Computed properties of Ca2VInAl2S8 (P-42m)

This crystal was derived from SrGaAlS4 (P4/nbm; itself a constructed crystal) by replacing Ga by V, then replacing 50% of the V by In in an ordered pattern, then replacing Sr by Ca.

We optimised the atoms and lattice with plane-wave HSE06 in our DFT code, keeping the symmetry. For comparison we relaxed it with r2SCAN (our DFT code) and the machine-learned potential PET-OMat-S.

Computing times, on virtual CPUs of a shared AMD EPYC server
Method | k-points | One run
HSE06 (our DFT code) | 3×3×3 | 1.7 min on 2 CPUs
r2SCAN (our DFT code) | 4×4×4 | 2.3 min on 1 CPU
MS0 (VASP) | 4×4×4 | not given
r2SCAN+rVV10 (our DFT code) | 4×4×4 | 40 s on 2 CPUs
B1WC (VASP) | 2×2×3 | not given
PET-OMat-S | n/a | under 1 s on 1 CPU
PBEsol+DMFT (w2dynamics) | 6×6×6 | not given
One run is the wall time to compute the 14-atom cell from scratch, at fixed geometry with those k-points, plus any analysis of its bands, orbitals and charges, which differs between methods. Semilocal runs correct the energies, forces and stresses of HSE06 (our DFT code) for a coarse k-mesh, and a single run's time leaves them out. DMFT's k-points and times are for primitive cells, which can have fewer atoms, and one run covers its bands and all the iterations of its loop.

The formation energy's elemental references include the S8 molecule. The HSE06 k-mesh is coarse, which can put its gap about 0.05 eV off. Bulk Ca2VInAl2S8 was computed with parallel spins. At its relaxed geometry under PBEsol, the lower of two antiparallel starts ends within 15 meV per magnetic atom, so the true order is left open.

The crystal is tetragonal (P-42m). Its primitive cell in extended XYZ format, in Å:
14
Lattice="7.2334 0 0 0 7.2334 0 0 0 6.1869" pbc="T T T"
Al 3.617 0 0
Al 0 3.617 0
S 6.028 4.822 1.478
S 4.874 5.976 4.805
S 2.359 5.976 1.382
S 1.206 4.822 4.709
S 1.206 2.411 1.478
S 2.359 1.257 4.805
S 4.874 1.257 1.382
S 6.028 2.411 4.709
In 3.617 0 3.093
V 0 3.617 3.093
Ca 0 0 0
Ca 3.617 3.617 0

Property | HSE06 | r2SCAN | PET-OMat-S
Band gap (eV) | 2.57 | 1.06 | n/a
Formation energy (eV/atom) | −1.432 | −1.471 | −1.198
Spin moment per atom (μB) | 0.14 | 0.14 | n/a
Volume per atom (Å³) | 23.12 | 23.08 | 23.43

LDA in the program GPAW disagrees on the band gap, giving 0.03 eV. PBEsol in our DFT code disagrees on the band gap, giving 0.20 eV. PBEsol in the program GPAW has no result, as it failed a test of convergence. Dynamical mean-field theory (PBEsol+DMFT in w2dynamics; U = 4.9 eV and J = 0.64 eV on V d; a static U of 3 eV on S p) describes the paramagnet at 600 K. Such results depend on U and J, and a gap is typically 0.6 eV off. The paramagnet is an insulator, whose states are 79% V d just below the gap and 72% just above. It has a gap of about 0.8 eV and unscreened d moments of up to 2.0 μB.

At 0 K, PBEsol in our DFT code finds no imaginary vibration at the zone centre.